Relaxed structures from a DFT study of the recoil ejection of Cl from the surface of Si(100)-(2×1), with one H on each dimer atom, then modified (H replaced by Cl: 3.4 per nm²)

They can include metastable forms, forms that only their symmetry keeps from distorting, and reference structures, such as a clean host or a free molecule. Many lattices were held, and may come from another functional. Learned potentials proposed many of the starting structures, and made any amorphous part.

A slab (4 Cl, 20 H and 56 Si atoms), relaxed in r2SCAN with the first 32 atoms held:
80
Lattice="10.8715 0 0 0 10.8715 0 0 0 24.9" pbc="T T F"
H 0.806 0.806 2.005
H 6.239 0.804 2
H 1.912 1.912 2.005
H 7.35 1.914 2
H 3.524 3.524 2.005
H 8.957 3.522 2
H 4.63 4.63 2.005
H 10.068 4.632 2
H 0.804 6.239 2
H 6.242 6.242 2.005
H 7.348 7.348 2.005
H 1.914 7.35 2
H 3.522 8.957 2
H 8.959 8.959 2.005
H 4.632 10.068 2
H 10.066 10.066 2.005
Si 0 0 2.928
Si 5.436 0 2.928
Si 2.718 2.718 2.928
Si 8.154 2.718 2.928
Si 0 5.436 2.928
Si 5.436 5.436 2.928
Si 2.718 8.154 2.928
Si 8.154 8.154 2.928
Si 4.077 1.359 4.287
Si 9.513 1.359 4.287
Si 1.359 4.077 4.287
Si 6.795 4.077 4.287
Si 4.077 6.795 4.287
Si 9.513 6.795 4.287
Si 1.359 9.513 4.287
Si 6.795 9.513 4.287
Si 8.132 0.022 5.642
Si 5.457 2.697 5.643
Si 10.848 2.742 5.644
Si 8.177 5.412 5.644
Si 2.696 5.457 5.643
Si 0.021 8.133 5.643
Si 5.411 8.178 5.644
Si 2.742 10.848 5.644
Si 1.359 1.359 6.916
Si 4.076 4.077 6.923
Si 6.795 6.795 6.915
Si 9.512 9.514 6.923
Si 6.795 1.359 7.075
Si 9.512 4.077 7.086
Si 1.359 6.795 7.075
Si 4.077 9.513 7.086
Si 0.003 0.005 8.237
Si 2.713 2.715 8.237
Si 5.438 5.441 8.236
Si 8.149 8.151 8.236
Si 5.441 0.004 8.479
Si 8.149 2.713 8.479
Si 0.005 5.44 8.479
Si 2.713 8.149 8.479
Si 9.575 1.279 9.726
Si 4.015 1.439 9.723
Si 1.438 4.014 9.726
Si 6.713 4.139 9.721
Si 4.138 6.713 9.725
Si 9.45 6.876 9.722
Si 6.876 9.451 9.725
Si 1.278 9.575 9.723
Si 2.215 0.502 10.914
Si 0.505 2.212 10.919
Si 7.65 5.938 10.912
Si 5.941 7.648 10.914
Si 4.928 3.226 10.962
Si 3.224 4.927 10.964
Si 10.364 8.661 10.963
Si 8.662 10.364 10.964
H 5.313 2.837 12.347
H 2.837 5.313 12.349
H 10.752 8.274 12.348
H 8.276 10.75 12.35
Cl 2.707 0.01 12.864
Cl 0.032 2.689 12.878
Cl 8.143 5.444 12.86
Cl 5.454 8.137 12.865
